Relaxed structures: Cd4Al15GeAs16S4

A second Ge atom was put on Al sites at different distances from the first, in Ge-doped CdAl4As4S. All runs used one cell of 40 atoms, in which the atoms and the lattice relaxed.

Cd4Al15GeAs16S4 (R3m), spin-polarized, relaxed in r2SCAN:
{"group": "R3m", "cell": {"a": 8.075, "c": 49.69}, "sites": [["Al", "3a", 0, 0, 0.2001], ["Al", "3a", 0, 0, 0.5984], ["Al", "3a", 0, 0, 0.8007], ["Al", "9b", 0.0003, 0.5001, 0.5989], ["Al", "9b", 0.0016, 0.5008, 0.8009], ["Al", "9b", 0.1668, 0.3336, 0.5331], ["Al", "9b", 0.1672, 0.3345, 0.735], ["As", "3a", 0, 0, 0.0522], ["As", "3a", 0, 0, 0.2498], ["As", "3a", 0, 0, 0.4522], ["As", "3a", 0, 0, 0.8503], ["As", "9b", 0.0001, 0.5, 0.4512], ["As", "9b", 0.0004, 0.5002, 0.8505], ["As", "9b", 0.167, 0.3339, 0.5828], ["As", "9b", 0.1708, 0.3416, 0.3851], ["Cd", "3a", 0, 0, 0.0002], ["Cd", "9b", 0.1673, 0.3347, 0.333], ["Ge", "3a", 0, 0, 0.4013], ["S", "3a", 0, 0, 0.6441], ["S", "9b", 0.0004, 0.5002, 0.6447]]}

Cd4Al15GeAs16S4 (R3m), spin-polarized, relaxed in PBEsol:
{"group": "R3m", "cell": {"a": 8.063, "c": 49.457}, "sites": [["Al", "3a", 0, 0, 0.1993], ["Al", "3a", 0, 0, 0.4012], ["Al", "3a", 0, 0, 0.7999], ["Al", "9b", 0.0003, 0.5001, 0.8001], ["Al", "9b", 0.002, 0.501, 0.5985], ["Al", "9b", 0.1667, 0.3334, 0.7342], ["Al", "9b", 0.1674, 0.3347, 0.5326], ["As", "3a", 0, 0, 0.1496], ["As", "3a", 0, 0, 0.5484], ["As", "3a", 0, 0, 0.75], ["As", "3a", 0, 0, 0.9482], ["As", "9b", 0.0001, 0.5, 0.1495], ["As", "9b", 0.0004, 0.5002, 0.7502], ["As", "9b", 0.0072, 0.5036, 0.9485], ["As", "9b", 0.1668, 0.3336, 0.8822], ["Cd", "3a", 0, 0, 0.0002], ["Cd", "9b", 0.0008, 0.5004, 0.0006], ["Ge", "3a", 0, 0, 0.5992], ["S", "3a", 0, 0, 0.3552], ["S", "9b", 0.1668, 0.3336, 0.6881]]}

Cd4Al15GeAs16S4 (R3m), spin-polarized, relaxed in r2SCAN+D3(BJ):
{"group": "R3m", "cell": {"a": 8.035, "c": 49.449}, "sites": [["Al", "3a", 0, 0, 0.0984], ["Al", "3a", 0, 0, 0.3007], ["Al", "3a", 0, 0, 0.7001], ["Al", "9b", 0.0002, 0.5001, 0.0988], ["Al", "9b", 0.0016, 0.5008, 0.3008], ["Al", "9b", 0.1668, 0.3336, 0.0331], ["Al", "9b", 0.1675, 0.3349, 0.235], ["As", "3a", 0, 0, 0.3503], ["As", "3a", 0, 0, 0.5522], ["As", "3a", 0, 0, 0.7498], ["As", "3a", 0, 0, 0.952], ["As", "9b", 0.0002, 0.5001, 0.9513], ["As", "9b", 0.0002, 0.5001, 0.3505], ["As", "9b", 0.1669, 0.3338, 0.0828], ["As", "9b", 0.1706, 0.3412, 0.8851], ["Cd", "3a", 0, 0, 0.5001], ["Cd", "9b", 0.1672, 0.3343, 0.833], ["Ge", "3a", 0, 0, 0.9013], ["S", "3a", 0, 0, 0.1442], ["S", "9b", 0.0004, 0.5002, 0.1447]]}

Cd2Al7GeAs8S2 (Cm), far pair, spin-polarized, relaxed in r2SCAN:
{"group": "Cm", "cell": {"a": 14.021, "b": 8.102, "c": 17.207, "beta": 105.76}, "sites": [["Al", "2a", 0.0982, 0, 0.7967], ["Al", "2a", 0.1986, 0, 0.5982], ["Al", "2a", 0.1995, 0.5, 0.5969], ["Al", "2a", 0.2987, 0.5, 0.399], ["Al", "2a", 0.4013, 0.5, 0.2037], ["Al", "2a", 0.4018, 0, 0.2043], ["Al", "4b", 0.0503, 0.2497, 0.4], ["Al", "4b", 0.1509, 0.2501, 0.2032], ["Al", "4b", 0.3487, 0.2515, 0.7946], ["Al", "4b", 0.4492, 0.2534, 0.5978], ["As", "2a", 0.0471, 0.5, 0.6431], ["As", "2a", 0.0498, 0, 0.6485], ["As", "2a", 0.1453, 0, 0.4497], ["As", "2a", 0.1489, 0.5, 0.448], ["As", "2a", 0.2495, 0, 0.2488], ["As", "2a", 0.2498, 0.5, 0.2501], ["As", "2a", 0.4445, 0, 0.844], ["As", "2a", 0.4476, 0.5, 0.8439], ["As", "4b", 0.0004, 0.2497, 0.251], ["As", "4b", 0.2005, 0.2449, 0.8452], ["As", "4b", 0.2984, 0.2501, 0.6458], ["As", "4b", 0.4025, 0.26, 0.4494], ["Cd", "2a", 0.4998, 0, 0.0005], ["Cd", "2a", 0.4998, 0.5, 0.0003], ["Cd", "4b", 0.2509, 0.2497, 0.0018], ["Ge", "2a", 0.0989, 0.5, 0.7958], ["Ge", "2a", 0.3018, 0, 0.4027], ["S", "2a", 0.3556, 0.5, 0.0663], ["S", "2a", 0.3559, 0, 0.0668], ["S", "4b", 0.1048, 0.2502, 0.0655]]}

Cd2Al7GeAs8S2 (Cm), far pair, spin-polarized, relaxed in PBEsol:
{"group": "Cm", "cell": {"a": 13.998, "b": 8.086, "c": 17.134, "beta": 105.84}, "sites": [["Al", "2a", 0.0987, 0, 0.7967], ["Al", "2a", 0.0989, 0.5, 0.797], ["Al", "2a", 0.2012, 0.5, 0.6012], ["Al", "2a", 0.3002, 0.5, 0.4026], ["Al", "2a", 0.3013, 0, 0.4019], ["Al", "2a", 0.402, 0, 0.2027], ["Al", "4b", 0.0505, 0.2531, 0.4018], ["Al", "4b", 0.1511, 0.252, 0.2048], ["Al", "4b", 0.3491, 0.25, 0.7975], ["Al", "4b", 0.4498, 0.2504, 0.6006], ["As", "2a", 0.0519, 0.5, 0.1547], ["As", "2a", 0.0552, 0, 0.1547], ["As", "2a", 0.2502, 0.5, 0.7506], ["As", "2a", 0.2502, 0, 0.7511], ["As", "2a", 0.3509, 0.5, 0.552], ["As", "2a", 0.355, 0, 0.5509], ["As", "2a", 0.4499, 0, 0.3514], ["As", "2a", 0.4521, 0.5, 0.3555], ["As", "4b", 0.0978, 0.2583, 0.551], ["As", "4b", 0.2013, 0.2498, 0.354], ["As", "4b", 0.2996, 0.2462, 0.154], ["As", "4b", 0.4998, 0.2498, 0.75], ["Cd", "2a", 0.4998, 0.5, 0.9981], ["Cd", "2a", 0.4998, 0, 0.9986], ["Cd", "4b", 0.249, 0.2502, 0.9974], ["Ge", "2a", 0.1989, 0, 0.5973], ["Ge", "2a", 0.4014, 0.5, 0.203], ["S", "2a", 0.1449, 0.5, 0.9353], ["S", "2a", 0.1451, 0, 0.9351], ["S", "4b", 0.3955, 0.25, 0.936]]}

Cd2Al7GeAs8S2 (Cm), far pair, spin-polarized, relaxed in r2SCAN+D3(BJ):
{"group": "Cm", "cell": {"a": 13.942, "b": 8.067, "c": 17.119, "beta": 105.74}, "sites": [["Al", "2a", 0.0984, 0, 0.7968], ["Al", "2a", 0.1989, 0, 0.5981], ["Al", "2a", 0.1992, 0.5, 0.597], ["Al", "2a", 0.2978, 0.5, 0.3988], ["Al", "2a", 0.4011, 0.5, 0.2038], ["Al", "2a", 0.4017, 0, 0.2044], ["Al", "4b", 0.0504, 0.2491, 0.3999], ["Al", "4b", 0.1508, 0.2499, 0.2034], ["Al", "4b", 0.3488, 0.2515, 0.7947], ["Al", "4b", 0.4491, 0.2538, 0.5978], ["As", "2a", 0.0466, 0.5, 0.643], ["As", "2a", 0.05, 0, 0.6485], ["As", "2a", 0.1464, 0, 0.4494], ["As", "2a", 0.1482, 0.5, 0.448], ["As", "2a", 0.2494, 0, 0.2493], ["As", "2a", 0.2494, 0.5, 0.2499], ["As", "2a", 0.4447, 0, 0.8439], ["As", "2a", 0.4476, 0.5, 0.8439], ["As", "4b", 0.0002, 0.2496, 0.251], ["As", "4b", 0.2005, 0.2449, 0.8453], ["As", "4b", 0.2983, 0.2503, 0.6458], ["As", "4b", 0.4023, 0.2615, 0.4493], ["Cd", "2a", 0.0001, 0.5, 0.0004], ["Cd", "2a", 0.4999, 0.5, 0.0002], ["Cd", "4b", 0.2509, 0.2497, 0.0017], ["Ge", "2a", 0.099, 0.5, 0.7957], ["Ge", "2a", 0.3032, 0, 0.403], ["S", "2a", 0.3554, 0.5, 0.0661], ["S", "2a", 0.3559, 0, 0.0667], ["S", "4b", 0.1048, 0.25, 0.0655]]}

CdAl4As4S (R3m), relaxed in r2SCAN+D3(BJ):
{"group": "R3m", "cell": {"a": 4.01, "c": 49.429}, "sites": [["Al", "3a", 0, 0, 0.1994], ["Al", "3a", 0, 0, 0.4011], ["Al", "3a", 0, 0, 0.5986], ["Al", "3a", 0, 0, 0.8001], ["As", "3a", 0, 0, 0.1497], ["As", "3a", 0, 0, 0.5489], ["As", "3a", 0, 0, 0.7504], ["As", "3a", 0, 0, 0.9479], ["Cd", "3a", 0, 0, 0.9999], ["S", "3a", 0, 0, 0.3553]]}
